Relaxed crystal structures

Ba6Ge5N2 (Pmmn), relaxed in r2SCAN:
{"group": "Pmmn", "origin": 2, "cell": {"a": 4.184, "b": 18.941, "c": 9.666}, "sites": [["Ba", "2a", 0.25, 0.25, 0.2453], ["Ba", "2b", 0.25, 0.75, 0.1556], ["Ba", "4e", 0.25, 0.0669, 0.8872], ["Ba", "4e", 0.25, 0.6105, 0.4645], ["Ge", "2a", 0.25, 0.25, 0.5907], ["Ge", "4e", 0.25, 0.0575, 0.2597], ["Ge", "4e", 0.25, 0.6175, 0.8464], ["N", "4e", 0.25, 0.17, 0.7082]]}

Ba2Ge (Pnma), relaxed in r2SCAN:
{"group": "Pnma", "cell": {"a": 8.485, "b": 5.443, "c": 10.143}, "sites": [["Ba", "4c", 0.5174, 0.25, 0.6716], ["Ba", "4c", 0.6466, 0.25, 0.0846], ["Ge", "4c", 0.2491, 0.25, 0.0983]]}

BaGe2 (P4332), relaxed in r2SCAN:
{"group": "P4_332", "cell": {"a": 6.944}, "sites": [["Ba", "4a", 0.125, 0.125, 0.125], ["Ge", "8c", 0.426, 0.426, 0.426]]}

Ba2Ge (Fm-3m), relaxed in r2SCAN:
{"group": "Fm-3m", "cell": {"a": 8.019}, "sites": [["Ba", "8c", 0.25, 0.25, 0.25], ["Ge", "4a", 0, 0, 0]]}

Ba2GeN2 (P42/mbc), relaxed in r2SCAN:
{"group": "P4_2/mbc", "cell": {"a": 12.386, "c": 5.778}, "sites": [["Ba", "8h", 0.0249, 0.347, 0], ["Ba", "8h", 0.3679, 0.4139, 0], ["Ge", "8h", 0.257, 0.145, 0], ["N", "8h", 0.1079, 0.1301, 0], ["N", "8h", 0.3321, 0.0131, 0]]}

BaGe2 (P4332), relaxed in PBEsol:
{"group": "P4_332", "cell": {"a": 6.876}, "sites": [["Ba", "4a", 0.125, 0.125, 0.125], ["Ge", "8c", 0.4278, 0.4278, 0.4278]]}

BaGe2 (Pnma), relaxed in PBEsol:
{"group": "Pnma", "cell": {"a": 8.992, "b": 6.734, "c": 11.447}, "sites": [["Ba", "4c", 0.0164, 0.25, 0.1891], ["Ba", "4c", 0.3429, 0.25, 0.9067], ["Ge", "4c", 0.192, 0.25, 0.4584], ["Ge", "4c", 0.4246, 0.25, 0.5948], ["Ge", "8d", 0.1886, 0.061, 0.6508]]}

BaGe (P212121), relaxed in r2SCAN:
{"group": "P2_12_12_1", "cell": {"a": 6.677, "b": 6.624, "c": 11.778}, "sites": [["Ba", "4a", 0.4083, 0.9191, 0.036], ["Ba", "4a", 0.1521, 0.6673, 0.3254], ["Ge", "4a", 0.3108, 0.1617, 0.2808], ["Ge", "4a", 0.4107, 0.4259, 0.1236]]}

BaGe (P21/c), relaxed in r2SCAN:
{"group": "P2_1/c", "cell": {"a": 6.662, "b": 6.605, "c": 12.606, "beta": 109.22}, "sites": [["Ba", "4e", 0.2011, 0.4167, 0.3219], ["Ba", "4e", 0.2695, 0.6801, 0.0344], ["Ge", "4e", 0.3313, 0.9202, 0.282], ["Ge", "4e", 0.335, 0.1828, 0.1225]]}

Ba3Ge4 (P42/mnm), relaxed in PBEsol:
{"group": "P4_2/mnm", "cell": {"a": 8.304, "c": 12.072}, "sites": [["Ba", "4f", 0.3406, 0.3406, 0], ["Ba", "4e", 0, 0, 0.1639], ["Ba", "4d", 0, 0.5, 0.25], ["Ge", "8i", 0.9355, 0.3366, 0], ["Ge", "8j", 0.2043, 0.2043, 0.3588]]}

Ba3Ge4 (P42/mnm), relaxed in r2SCAN:
{"group": "P4_2/mnm", "cell": {"a": 8.644, "c": 12.117}, "sites": [["Ba", "4f", 0.3385, 0.3385, 0], ["Ba", "4e", 0, 0, 0.1698], ["Ba", "4d", 0, 0.5, 0.25], ["Ge", "8i", 0.9078, 0.3016, 0], ["Ge", "8j", 0.1984, 0.1984, 0.3504]]}

Ba3Ge2N4 (C2/m), relaxed in r2SCAN:
{"group": "C2/m", "cell": {"a": 12.319, "b": 7.701, "c": 4.328, "beta": 120.59}, "sites": [["Ba", "2b", 0, 0.5, 0], ["Ba", "4e", 0.25, 0.25, 0], ["Ge", "4i", 0.0667, 0, 0.3297], ["N", "4i", 0.2406, 0, 0.5236], ["N", "4h", 0, 0.1859, 0.5]]}

BaGeN2 (C2/c), relaxed in r2SCAN:
{"group": "C2/c", "cell": {"a": 5.939, "b": 10.047, "c": 5.085, "beta": 101.2}, "sites": [["Ba", "4e", 0, 0.3432, 0.25], ["Ge", "4e", 0, 0.9949, 0.25], ["N", "8f", 0.1792, 0.0905, 0.0522]]}

BaGeN2 (Cmce), relaxed in PBEsol:
{"group": "Cmce", "cell": {"a": 5.78, "b": 11.778, "c": 7.64}, "sites": [["Ba", "8f", 0, 0.1732, 0.072], ["Ge", "8f", 0, 0.0564, 0.6461], ["N", "8e", 0.25, 0.3732, 0.25], ["N", "8f", 0, 0.1011, 0.4042]]}
